Relaxed point defects in Sc5TaN6 (C2/m)

Each is one defect in a periodic cell, named by the atoms that it adds and removes. Nearby atoms may have rearranged, and its site needn't be the most stable one. Unless it was free, the lattice is the bulk crystal's, which may come from another functional.

O in place of one N atom (N35OSc30Ta6), relaxed in r2SCAN:
72
Lattice="0 9.466 0 -8.1992 -4.733 0.0001 -3.6435 0 10.304" pbc="T T T"
Sc -8.198 -1.584 0
Sc -5.462 0.002 0
Sc -8.197 1.588 0
Sc -2.726 4.735 0.012
N -7.254 -3.213 1.335
N -4.523 -1.528 1.322
N -7.34 0.002 1.322
N -1.863 0.002 1.332
N -4.523 1.532 1.323
N -7.254 3.217 1.335
N -1.79 3.19 1.323
N -4.609 4.735 1.321
N -1.79 6.28 1.323
Ta -6.274 4.735 2.509
Sc -6.371 -1.574 2.577
Ta -9.102 0.002 2.585
Ta -3.647 0.002 2.573
Sc -6.371 1.578 2.577
Sc -0.922 1.604 2.566
Sc -3.628 3.147 2.584
Sc -3.628 6.323 2.584
Sc -0.922 7.866 2.566
N -8.219 -1.55 3.838
N -5.408 0.002 3.834
N -2.742 1.529 3.836
N -8.219 1.554 3.838
N -5.499 3.216 3.824
N -2.673 4.735 3.837
N -5.499 6.254 3.824
N -2.742 7.941 3.836
O -8.173 4.735 3.858
Sc -7.287 0.002 5.147
Sc -7.278 -3.111 5.175
Sc -10.02 -1.584 5.157
Sc -1.875 0.002 5.189
Sc -10.02 1.588 5.157
Sc -4.556 1.594 5.154
Sc -7.278 3.115 5.175
Sc -4.547 4.735 5.153
Sc -4.556 7.876 5.154
N -9.078 -3.206 6.466
N -6.354 -1.541 6.467
N -9.163 0.002 6.472
N -3.689 0.002 6.465
N -6.354 1.545 6.467
N -9.078 3.211 6.466
N -3.619 3.203 6.474
N -6.441 4.736 6.46
N -3.619 6.267 6.473
Sc -8.196 -1.569 7.73
Ta -10.929 0.002 7.733
Ta -5.467 0.002 7.719
Sc -8.196 1.573 7.729
Sc -2.736 1.583 7.733
Sc -5.462 3.157 7.732
Ta -8.197 4.735 7.737
Sc -5.462 6.313 7.732
Sc -2.736 7.886 7.733
N -10.043 -1.532 8.985
N -7.23 0.002 8.988
N -10.043 1.536 8.985
N -4.577 1.536 8.987
N -7.312 3.205 8.98
N -9.961 4.735 8.985
N -4.497 4.735 8.987
N -7.312 6.265 8.98
N -4.577 7.934 8.987
Sc -11.839 -4.731 10.301
Sc -9.107 -3.124 10.29
Sc -6.372 1.591 10.301
Sc -9.107 3.128 10.29
Sc -6.372 7.879 10.302

One interstitial H atom (HN24Sc20Ta4), relaxed in r2SCAN with the lattice free:
49
Lattice="4.5616 4.7417 -5.1578 -9.123 0.0045 10.32 1.8327 -9.4831 10.3224" pbc="T T T"
Sc 3.649 3.158 -2.593
N 4.53 1.52 -1.462
N 1.804 3.202 -1.325
Sc 2.774 1.586 0.01
Sc 0.011 3.148 0.003
N 0.948 1.534 1.319
N 3.539 -0.101 1.366
Sc 4.573 -1.585 2.586
Ta 1.83 -0.018 2.575
Sc -0.905 1.574 2.578
N 5.459 -3.211 3.838
N 2.705 -1.541 3.848
N 0.064 -0.002 3.842
N -2.748 1.533 3.841
Sc 0.904 -4.717 5.17
Sc 3.667 -3.154 5.159
Sc 0.905 -1.616 5.17
Sc -1.827 0.003 5.16
H 0.011 -3.159 5.792
N 4.532 -4.746 6.479
N 1.982 -3.212 6.534
N -0.935 -1.428 6.535
N -3.707 0.001 6.466
Ta 2.747 -4.733 7.733
Sc 0.003 -3.164 7.703
Sc -2.738 -1.574 7.745
Ta -5.464 0.012 7.729
N 0.975 -4.741 8.991
N -1.84 -3.21 8.993
N -4.582 -1.529 8.996
N -7.236 0.005 8.997
Sc -0.911 -4.746 10.313
Sc -3.644 -3.149 10.326
Sc -6.387 -1.596 10.317
Sc -9.114 0 10.322
N 0.049 -6.275 11.642
N -2.786 -4.74 11.642
N -5.44 -3.205 11.643
N -8.187 -1.537 11.633
Sc -1.809 -6.319 12.901
Ta -4.559 -4.746 12.894
Sc -7.298 -3.162 12.891
N -3.67 -6.276 14.147
N -6.33 -4.733 14.168
Sc -2.729 -7.893 15.466
Sc -5.469 -6.33 15.474
N -4.532 -7.951 16.784
N -7.267 -6.274 16.8
Sc -6.367 -7.903 18.056

One interstitial F atom (FN36Sc30Ta6), relaxed in r2SCAN with the lattice free:
73
Lattice="0.0032 9.5106 0.0077 6.4122 -4.749 5.1822 3.654 -0.0071 -10.3593" pbc="T T T"
N 4.599 1.543 -9.042
N 4.525 4.73 -9.026
N 4.591 7.959 -9.043
Ta 5.471 -0.037 -7.757
Sc 5.499 3.156 -7.754
Sc 5.474 6.322 -7.773
Sc 2.739 1.574 -7.742
N 6.143 -1.538 -6.603
N 3.695 -0.003 -6.508
N 6.382 1.515 -6.496
N 3.651 3.209 -6.471
N 6.472 4.736 -6.497
N 3.625 6.28 -6.492
F 8.232 -1.602 -5.807
Sc 4.566 1.598 -5.166
Sc 1.836 3.146 -5.155
Sc 7.325 3.139 -5.168
Sc 4.572 4.74 -5.159
Sc 1.84 6.348 -5.172
Sc 4.558 7.904 -5.17
Sc 1.832 9.497 -5.172
Sc 7.257 0.035 -5.122
Sc 7.292 6.25 -5.141
N 5.535 6.277 -3.85
N 5.447 -0.002 -3.849
N 2.78 1.525 -3.847
N 8.257 1.525 -3.846
N 5.516 3.204 -3.843
N 2.711 4.747 -3.847
N 8.18 4.742 -3.848
N 2.779 7.962 -3.845
N 8.279 -1.524 -3.583
Sc 6.41 -1.598 -2.555
Ta 3.672 -0.008 -2.586
Sc 0.938 1.562 -2.597
Sc 6.407 1.585 -2.569
Sc 3.677 3.161 -2.582
Sc 9.139 3.164 -2.586
Ta 6.409 4.733 -2.561
Ta 0.921 4.772 -2.579
Sc 3.681 6.332 -2.583
Sc 0.947 7.912 -2.597
Ta 9.137 -0.026 -2.55
N 7.297 -3.233 -1.302
N 4.562 -1.548 -1.318
N 1.913 -0.02 -1.332
N 7.381 0.004 -1.289
N 4.557 1.529 -1.318
N 1.809 3.207 -1.309
N 7.305 3.209 -1.32
N 4.639 4.744 -1.316
N 1.842 6.3 -1.326
Sc 5.516 -0.002 -0.006
Sc 2.763 1.577 -0.005
Sc 5.502 3.141 -0.001
Sc 0.077 3.167 0.042
Sc 2.78 4.75 -0.004
Sc 5.509 6.335 -0.003
Sc 0.019 6.353 -0.004
Sc 2.758 7.906 -0.009
Sc 0.021 9.488 -0.008
N 6.437 -1.54 1.337
N 3.61 -0.019 1.334
N 6.459 1.541 1.317
N 3.702 3.2 1.327
N 6.369 4.729 1.318
N 3.709 6.289 1.338
Sc 4.589 -1.596 2.529
Sc 4.595 1.584 2.583
Ta 4.628 4.735 2.598
N 5.575 -3.429 3.75
N 5.696 0.181 3.768
N 5.479 3.202 3.846

One interstitial Ni atom (N36NiSc30Ta6), relaxed in r2SCAN with the lattice free:
73
Lattice="0 9.5172 0 6.4222 -4.7586 5.181 3.6721 0 -10.3657" pbc="T T T"
Sc 3.713 -0.002 -10.314
N 4.625 1.541 -9.034
N 4.491 4.757 -9.021
N 4.625 7.973 -9.034
Ta 5.517 -0.002 -7.762
Sc 2.774 1.582 -7.769
Sc 5.51 3.147 -7.77
Ta 2.762 4.757 -7.78
Sc 5.51 6.367 -7.77
Sc 2.774 7.932 -7.769
N 6.406 -1.543 -6.505
N 3.743 -0.002 -6.509
N 6.406 1.54 -6.505
N 3.667 3.22 -6.51
N 6.494 4.757 -6.477
N 3.667 6.294 -6.51
Sc 4.602 -1.594 -5.183
Sc 10.055 -1.624 -5.188
Sc 1.862 -0.002 -5.175
Sc 7.345 -0.002 -5.198
Sc 4.602 1.591 -5.183
Sc 10.055 1.62 -5.188
Sc 1.895 3.181 -5.191
Sc 4.607 4.757 -5.183
Sc 1.895 6.332 -5.191
Sc 7.341 -3.138 -5.14
Sc 7.341 3.134 -5.14
N 8.293 -1.542 -3.855
N 5.461 -0.002 -3.86
N 2.797 1.547 -3.858
N 8.293 1.539 -3.855
N 2.797 7.967 -3.858
N 5.548 3.22 -3.848
N 2.713 4.757 -3.849
N 8.221 4.757 -3.841
N 5.548 6.294 -3.848
Sc 6.456 -1.562 -2.621
Ta 3.687 -0.002 -2.595
Sc 0.94 1.575 -2.602
Sc 6.456 1.559 -2.621
Sc 3.685 3.17 -2.592
Ta 6.432 4.757 -2.602
Sc 3.685 6.344 -2.592
Sc 0.94 7.939 -2.602
N 7.359 -3.206 -1.351
N 7.359 3.203 -1.351
N 4.732 4.757 -1.414
N 4.578 -1.526 -1.346
N 1.915 -0.002 -1.33
N 7.415 -0.002 -1.33
N 4.578 1.522 -1.346
N 1.792 3.197 -1.338
N 1.792 6.317 -1.338
Sc 5.651 -2.94 -0.077
Sc 5.651 2.937 -0.077
Sc 5.531 -0.002 -0.023
Sc 2.759 1.593 0.007
Sc 2.43 4.757 -0.036
Sc 2.759 7.921 0.007
Ni 4.54 4.757 0.539
N 6.477 -1.519 1.326
N 3.619 -0.002 1.327
N 6.477 1.516 1.326
N 6.439 4.757 1.334
N 3.668 3.155 1.351
N 3.668 6.359 1.351
Sc 4.573 -1.579 2.583
Ta 7.309 -0.002 2.555
Sc 4.573 1.576 2.583
Ta 4.596 4.757 2.834
N 5.557 -0.002 3.839
N 5.483 -3.228 3.885
N 5.483 3.224 3.885

One interstitial O atom (N36OSc30Ta6), relaxed in r2SCAN with the lattice free:
73
Lattice="0.0024 9.5157 0.0075 6.4138 -4.7522 5.1829 3.6567 -0.0072 -10.3631" pbc="T T T"
Sc 3.67 3.157 -10.345
N 4.591 7.961 -9.054
N 4.594 1.537 -9.043
N 4.516 4.737 -9.026
Ta 5.479 -0.037 -7.762
Sc 5.496 3.158 -7.768
Sc 5.474 6.322 -7.78
Sc 2.745 1.571 -7.738
N 6.106 -1.542 -6.626
N 3.691 -0.001 -6.505
N 6.384 1.517 -6.509
N 3.661 3.212 -6.467
N 6.478 4.733 -6.509
N 3.625 6.285 -6.492
O 8.227 -1.606 -5.803
Sc 4.577 1.592 -5.169
Sc 7.33 3.142 -5.175
Sc 1.843 3.15 -5.152
Sc 4.582 4.747 -5.162
Sc 1.842 6.349 -5.173
Sc 7.317 6.297 -5.162
Sc 4.557 7.912 -5.167
Sc 1.832 9.503 -5.173
Sc 7.296 -0.008 -5.148
N 2.718 4.75 -3.851
N 5.447 -0.009 -3.847
N 2.785 1.526 -3.849
N 8.268 1.525 -3.846
N 5.525 3.207 -3.846
N 8.185 4.744 -3.848
N 5.537 6.283 -3.847
N 2.779 7.965 -3.844
N 8.286 -1.524 -3.539
Ta 3.675 -0.009 -2.584
Ta 9.145 -0.028 -2.554
Sc 0.942 1.561 -2.603
Sc 6.411 1.579 -2.574
Sc 3.681 3.163 -2.587
Sc 9.143 3.166 -2.585
Ta 6.414 4.741 -2.566
Ta 0.919 4.771 -2.581
Sc 3.683 6.336 -2.582
Sc 0.948 7.917 -2.601
Sc 6.411 -1.597 -2.548
N 7.296 -3.238 -1.299
N 4.563 -1.548 -1.311
N 1.915 -0.022 -1.334
N 7.38 0.008 -1.283
N 4.56 1.528 -1.32
N 1.808 3.212 -1.319
N 7.307 3.211 -1.327
N 4.642 4.749 -1.319
N 1.848 6.305 -1.327
Sc 5.505 -3.177 -0.003
Sc 5.514 -0.002 0.001
Sc 2.754 1.579 -0.01
Sc 5.503 3.144 -0.006
Sc 2.774 4.749 -0.008
Sc 0.021 6.359 -0.005
Sc 2.762 7.911 -0.002
Sc 0.02 9.488 -0.008
N 6.449 -1.537 1.342
N 3.603 -0.013 1.335
N 6.462 1.545 1.311
N 3.695 3.2 1.316
N 6.373 4.729 1.311
N 3.705 6.282 1.341
Sc 4.587 -1.596 2.594
Sc 4.594 1.589 2.577
Ta 4.626 4.744 2.598
N 5.595 -3.463 3.737
N 5.713 0.212 3.754
N 5.476 3.199 3.846

One interstitial Zn atom (N36Sc30Ta6Zn), relaxed in r2SCAN with the lattice free:
73
Lattice="0 9.5327 0 6.4254 -4.7664 5.1881 3.675 0 -10.3813" pbc="T T T"
N 4.538 4.765 -9.058
N 4.653 1.57 -9.048
N 4.653 7.959 -9.048
Sc 2.762 1.592 -7.789
Sc 5.498 3.18 -7.782
Sc 5.498 6.35 -7.782
Sc 2.762 7.937 -7.789
Ta 5.562 -0.002 -7.741
N 6.385 -1.522 -6.519
N 3.716 -0.002 -6.536
N 6.385 1.519 -6.519
N 3.65 3.213 -6.518
N 6.447 4.765 -6.53
N 3.65 6.316 -6.518
Zn 8.268 4.765 -5.761
Sc 7.328 -0.002 -5.175
Sc 4.531 1.567 -5.187
Sc 4.57 4.765 -5.199
Sc 4.531 7.963 -5.187
Sc 7.18 -2.856 -5.087
Sc 7.18 2.853 -5.087
N 5.439 -0.002 -3.86
N 2.765 1.538 -3.863
N 2.694 4.765 -3.873
N 2.765 7.992 -3.863
N 8.286 -1.521 -3.839
N 8.286 1.518 -3.839
N 5.503 3.205 -3.847
N 8.178 4.765 -3.828
N 5.503 6.324 -3.847
Sc 6.404 -1.556 -2.562
Ta 3.679 -0.002 -2.59
Ta 9.175 -0.002 -2.604
Sc 0.932 1.61 -2.605
Sc 6.404 1.553 -2.562
Sc 3.662 3.175 -2.611
Ta 0.925 4.765 -2.61
Ta 6.406 4.765 -2.584
Sc 3.662 6.354 -2.611
Sc 0.932 7.919 -2.605
N 7.318 -3.231 -1.36
N 7.318 3.228 -1.36
N 4.65 4.765 -1.371
N 4.57 -1.54 -1.342
N 1.943 -0.002 -1.339
N 7.401 -0.002 -1.322
N 4.57 1.536 -1.342
N 1.807 3.212 -1.347
N 1.807 6.318 -1.347
Sc 5.525 -3.137 -0.07
Sc 5.525 3.133 -0.07
Sc 2.726 4.765 -0.079
Sc 8.261 -1.595 -0.008
Sc 5.517 -0.002 0.016
Sc 2.817 1.629 0
Sc 8.261 1.592 -0.008
Sc 0.014 3.177 0
Sc 8.254 4.765 -0.013
Sc 0.014 6.353 0
Sc 2.817 7.901 0
Sc 0.394 -0.002 0.065
N 6.455 -1.548 1.322
N 3.647 -0.002 1.341
N 6.455 1.545 1.322
N 3.705 3.221 1.273
N 6.384 4.765 1.266
N 3.705 6.309 1.273
Ta 4.595 4.765 2.22
Sc 4.614 -1.578 2.598
Sc 4.614 1.574 2.598
N 5.508 -3.196 3.855
N 5.566 -0.002 3.862
N 5.508 3.193 3.855

One interstitial Cl atom (ClN36Sc30Ta6), relaxed in r2SCAN with the lattice free:
73
Lattice="0.0242 9.5303 0.0281 6.4298 -4.7336 5.1699 3.715 -0.0212 -10.411" pbc="T T T"
N 4.757 1.529 -9.135
N 4.625 4.774 -9.084
N 4.714 7.951 -9.096
Ta 5.656 -0.202 -8.103
Sc 5.544 3.323 -7.914
Sc 5.63 6.338 -7.794
Sc 2.884 1.523 -7.736
Ta 2.825 4.751 -7.738
N 6.528 -1.558 -6.6
N 4.52 0.424 -6.57
Cl 6.62 1.651 -6.509
N 3.73 3.262 -6.51
N 6.582 4.78 -6.527
N 3.724 6.296 -6.537
N 3.308 -0.216 -6.417
Sc 4.64 -1.499 -5.256
Sc 7.426 -3.136 -5.229
Sc 1.878 3.179 -5.182
Sc 4.674 4.812 -5.184
Sc 1.911 6.365 -5.166
Sc 7.539 -0.112 -5.107
Sc 7.532 3.365 -5.084
Sc 4.548 1.721 -5
N 8.4 -1.555 -3.855
N 5.521 0.027 -3.85
N 8.362 1.544 -3.894
N 5.627 3.272 -3.854
N 2.784 4.782 -3.861
N 5.628 6.348 -3.862
N 2.8 1.561 -3.825
N 8.324 4.827 -3.845
N 2.854 7.997 -3.814
Sc 6.486 -1.584 -2.604
Ta 3.72 0.004 -2.576
Sc 0.969 1.611 -2.587
Sc 6.489 1.603 -2.602
Sc 9.178 3.122 -2.608
Sc 3.728 3.227 -2.564
Ta 1.021 4.767 -2.58
Ta 6.473 4.812 -2.563
Sc 3.753 6.376 -2.608
Sc 1.014 7.954 -2.563
N 4.632 -1.517 -1.352
N 7.35 -3.187 -1.34
N 1.955 0.011 -1.343
N 7.482 0.024 -1.344
N 4.632 1.56 -1.34
N 1.88 3.238 -1.324
N 7.35 3.238 -1.335
N 4.717 4.797 -1.33
N 1.891 6.316 -1.327
Sc 0.062 0.031 -0.05
Sc 2.865 7.885 -0.065
Sc 5.549 -3.125 -0.019
Sc 5.609 0.023 -0.036
Sc 2.83 1.635 -0.025
Sc 0.072 3.165 -0.006
Sc 5.567 3.192 -0.021
Sc 2.842 4.796 -0.007
Sc 0.059 6.357 0.01
Sc 8.197 4.785 0.073
N 6.524 -1.502 1.319
N 3.721 0.031 1.301
N 6.561 1.586 1.288
N 3.769 3.253 1.338
N 3.775 6.325 1.337
N 6.412 4.805 1.363
Sc 4.864 1.646 2.494
Sc 4.678 -1.568 2.582
Ta 4.661 4.807 2.594
N 5.538 -3.183 3.846
N 5.629 0.03 3.859
N 5.562 3.269 3.857

One interstitial C atom (CN36Sc30Ta6), relaxed in r2SCAN with the lattice free:
73
Lattice="0 9.4502 0 6.4113 -4.7251 5.1276 3.7713 0 -10.3894" pbc="T T T"
N 4.698 1.517 -9.072
N 4.597 4.724 -9.054
N 4.698 7.93 -9.072
Ta 5.601 -0.002 -7.821
Sc 2.844 1.597 -7.814
Sc 5.56 3.144 -7.795
Sc 5.56 6.303 -7.795
Sc 2.844 7.85 -7.814
N 3.893 -0.002 -6.587
N 6.482 -1.527 -6.547
N 6.482 1.524 -6.547
N 3.708 3.192 -6.519
N 6.436 4.724 -6.465
N 3.708 6.255 -6.519
Sc 2.152 -0.002 -5.354
Sc 10.161 -1.595 -5.26
Sc 10.161 1.592 -5.26
Sc 10.148 4.724 -5.256
Sc 7.398 -3.128 -5.208
Sc 7.414 -0.002 -5.222
Sc 4.694 1.608 -5.203
Sc 1.903 3.13 -5.187
Sc 7.398 3.125 -5.208
Sc 4.634 4.724 -5.184
Sc 1.903 6.317 -5.187
Sc 4.694 7.839 -5.203
N 8.352 -1.518 -3.905
N 5.518 -0.002 -3.868
N 2.912 1.545 -3.871
N 8.352 1.515 -3.905
N 5.593 3.198 -3.865
N 8.257 4.724 -3.898
N 5.593 6.25 -3.865
N 2.912 7.902 -3.871
N 2.72 4.724 -3.842
Sc 6.489 -1.58 -2.616
Ta 3.749 -0.002 -2.637
Ta 9.23 -0.002 -2.642
Sc 6.489 1.577 -2.616
Sc 3.719 3.143 -2.596
Ta 0.947 4.724 -2.584
Ta 6.509 4.724 -2.63
Sc 3.719 6.304 -2.596
N 7.408 -3.181 -1.437
N 1.919 -0.002 -1.364
N 7.453 -0.002 -1.367
N 7.408 3.178 -1.437
N 4.599 -1.536 -1.34
N 4.599 1.533 -1.34
N 1.819 3.196 -1.335
N 4.714 4.724 -1.341
N 1.819 6.251 -1.335
Sc 5.535 -3.151 -0.013
Sc 5.532 -0.002 -0.027
Sc 2.759 1.594 -0.008
Sc 5.535 3.148 -0.013
Sc 2.733 4.724 0.022
Sc 2.759 7.853 -0.008
N 6.998 4.724 0.868
N 6.472 -1.55 1.287
N 3.623 -0.002 1.308
N 6.472 1.547 1.287
N 3.587 3.152 1.324
N 3.587 6.295 1.324
C 5.963 4.724 1.591
Sc 7.348 -3.164 2.535
Sc 7.348 3.161 2.535
Sc 4.564 -1.582 2.573
Sc 4.564 1.579 2.573
Ta 4.43 4.724 2.667
N 5.563 -0.002 3.799
N 5.411 -3.151 3.915
N 5.411 3.148 3.915

One interstitial P atom (N36PSc30Ta6), relaxed in r2SCAN with the lattice free:
73
Lattice="-0.0187 -9.533 0.024 -6.4569 -4.766 -5.2064 3.6644 0.0334 -10.4132" pbc="T T T"
N -1.876 -12.703 -14.252
N -1.863 -6.243 -14.274
N -1.965 -9.47 -14.243
Sc -0.985 -11.062 -12.986
Sc -0.972 -7.877 -12.992
Ta -0.956 -4.71 -13.01
N -2.698 -4.694 -11.771
N -2.852 -11.006 -11.722
N -0.06 -9.474 -11.682
N -2.864 -7.927 -11.727
N -0.063 -6.244 -11.736
N -0.066 -3.171 -11.737
Sc -4.495 -14.182 -10.5
Sc -1.866 -12.624 -10.386
Sc 0.867 -11.076 -10.407
Sc -1.898 -9.463 -10.404
Sc 3.617 -9.468 -10.373
Sc 0.874 -7.87 -10.399
Sc -1.848 -6.314 -10.404
Sc 3.627 -6.308 -10.372
Sc 0.894 -4.715 -10.402
Sc 3.631 -3.122 -10.37
N -3.649 -12.685 -9.055
N -0.952 -11.012 -9.081
N -3.803 -9.472 -9.052
N 1.741 -9.462 -9.081
N -0.921 -7.933 -9.072
N -0.981 -4.704 -9.078
N 1.842 -3.187 -9.074
N -3.442 -6.263 -8.992
N 1.833 -6.234 -9.049
Sc -2.811 -11.07 -7.813
Ta -0.015 -9.506 -7.821
Sc -2.779 -7.915 -7.802
Sc 2.727 -7.863 -7.814
Sc -0.008 -6.301 -7.81
Ta -2.771 -4.757 -7.816
Ta 2.72 -4.693 -7.775
Sc -0.019 -3.131 -7.836
Sc 2.742 -1.537 -7.838
Sc -5.503 -12.579 -7.681
Sc -5.518 -6.404 -7.64
N 0.869 -1.478 -6.818
N -1.826 -9.49 -6.566
N 0.875 -7.918 -6.578
N -1.905 -3.201 -6.553
N -4.645 -11.03 -6.477
N -4.656 -7.994 -6.491
N -1.891 -6.243 -6.534
N -4.542 -4.735 -6.503
N 0.954 -4.694 -6.52
Sc -1.108 -11.17 -5.29
Sc -1.017 -7.783 -5.277
Sc -3.738 -9.502 -5.156
Sc -3.707 -6.334 -5.152
Sc 1.808 -6.29 -5.185
Sc -0.95 -4.738 -5.175
Sc 1.751 -3.009 -5.152
Sc -3.739 -12.686 -5.146
N 0.734 -1.288 -4.451
P -0.051 -9.467 -3.878
N -2.823 -7.94 -3.851
N -2.83 -11.075 -3.838
N 0.012 -6.268 -3.847
N -2.857 -4.75 -3.839
N -0.096 -3.414 -3.749
Sc -1.87 -6.354 -2.573
Ta 0.86 -4.736 -2.589
Sc -1.882 -3.163 -2.573
Ta -1.979 -9.488 -2.508
N -0.987 -7.943 -1.254
N -0.895 -4.759 -1.291
N -0.982 -1.544 -1.267

One interstitial Co atom (CoN36Sc30Ta6), relaxed in r2SCAN with the lattice free:
73
Lattice="0 9.4893 0 6.4503 -4.7446 5.1724 3.6912 0 -10.3522" pbc="T T T"
N 4.654 1.536 -9.025
N 4.453 4.743 -8.955
N 4.654 7.951 -9.025
Ta 5.553 -0.002 -7.76
Sc 2.796 1.571 -7.754
Sc 2.796 7.915 -7.754
Sc 5.541 3.146 -7.747
Ta 2.769 4.743 -7.747
Sc 5.541 6.34 -7.747
N 6.437 -1.541 -6.497
N 3.777 -0.002 -6.494
N 6.437 1.538 -6.497
N 3.686 3.21 -6.488
N 6.532 4.743 -6.496
N 3.686 6.276 -6.488
Sc 7.385 -3.153 -5.161
Sc 4.635 -1.594 -5.168
Sc 10.065 -1.649 -5.181
Sc 1.892 -0.002 -5.164
Sc 7.377 -0.002 -5.183
Sc 4.635 1.591 -5.168
Sc 10.065 1.646 -5.181
Sc 7.385 3.15 -5.161
Sc 1.905 3.162 -5.175
Sc 4.643 4.743 -5.169
Sc 1.905 6.324 -5.175
N 5.587 3.206 -3.852
N 8.29 4.743 -3.86
N 5.587 6.281 -3.852
N 8.324 -1.541 -3.845
N 5.493 -0.002 -3.843
N 2.836 1.54 -3.833
N 8.324 1.538 -3.845
N 2.731 4.743 -3.824
N 2.836 7.946 -3.833
Sc 6.492 -1.571 -2.602
Ta 3.719 -0.002 -2.584
Sc 0.95 1.565 -2.59
Sc 6.492 1.568 -2.602
Sc 3.722 3.169 -2.55
Ta 6.48 4.743 -2.592
Sc 3.722 6.317 -2.55
Sc 0.95 7.921 -2.59
N 1.758 3.167 -1.359
N 4.876 4.743 -1.426
N 1.758 6.319 -1.359
N 7.42 -3.193 -1.34
N 4.613 -1.533 -1.328
N 1.947 -0.002 -1.322
N 7.445 -0.002 -1.315
N 4.613 1.53 -1.328
N 7.42 3.19 -1.34
Sc 2.223 4.743 -0.069
Sc 5.692 -3.021 -0.026
Sc 0.042 -0.002 0.025
Sc 5.556 -0.002 -0.02
Sc 2.796 1.607 0.013
Sc 5.692 3.018 -0.026
Sc 2.796 7.879 0.013
Co 4.181 4.743 0.279
N 6.512 -1.52 1.325
N 3.637 -0.002 1.323
N 6.512 1.517 1.325
N 6.482 4.743 1.332
N 3.749 3.163 1.373
N 3.749 6.323 1.373
Ta 7.329 -0.002 2.521
Sc 4.603 -1.582 2.586
Sc 4.603 1.579 2.586
Ta 4.626 4.743 2.676
N 5.576 -0.002 3.834
N 5.513 -3.219 3.866
N 5.513 3.216 3.866
